Relaxed surfaces of CsLaCu4As4 (P4/mmm)

Miller indices refer to the conventional cell with roughly a = 4.2 Å, c = 12.4 Å. A slab's termination, or an adsorbate's site, needn't be the most stable one. Unless it was free, the lattice is the bulk crystal's, which may come from another functional.

A (001) slab (8 As, 2 Cs, 8 Cu and 2 La atoms), relaxed in r2SCAN:
20
Lattice="5.764 0 0 0 5.764 0 0 0 29.168" pbc="T T F"
Cs 0 0 8.521
As 2.882 0 10.524
As 0 2.882 10.524
Cu 1.427 1.427 11.83
Cu 4.337 1.427 11.83
Cu 1.427 4.337 11.83
Cu 4.337 4.337 11.83
As 2.882 2.882 13.219
As 0 0 13.295
La 2.882 0 14.584
La 0 2.882 14.584
As 0 0 15.949
As 2.882 2.882 15.873
Cu 1.455 1.455 17.338
Cu 4.309 1.455 17.338
Cu 1.455 4.309 17.338
Cu 4.309 4.309 17.338
As 2.882 0 18.644
As 0 2.882 18.644
Cs 2.882 2.882 20.647

A (001) slab with Cs beyond the crystal's formula (4 As, 2 Cs, 4 Cu and 1 La atoms), relaxed in r2SCAN:
11
Lattice="4.0758 0 0 0 4.0758 0 0 0 29.168" pbc="T T F"
Cs 0 0 8.609
As 2.038 2.038 10.546
Cu 2.038 0 11.846
Cu 0 2.038 11.846
As 0 0 13.264
La 2.038 2.038 14.584
As 0 0 15.904
Cu 2.038 0 17.322
Cu 0 2.038 17.322
As 2.038 2.038 18.622
Cs 0 0 20.559
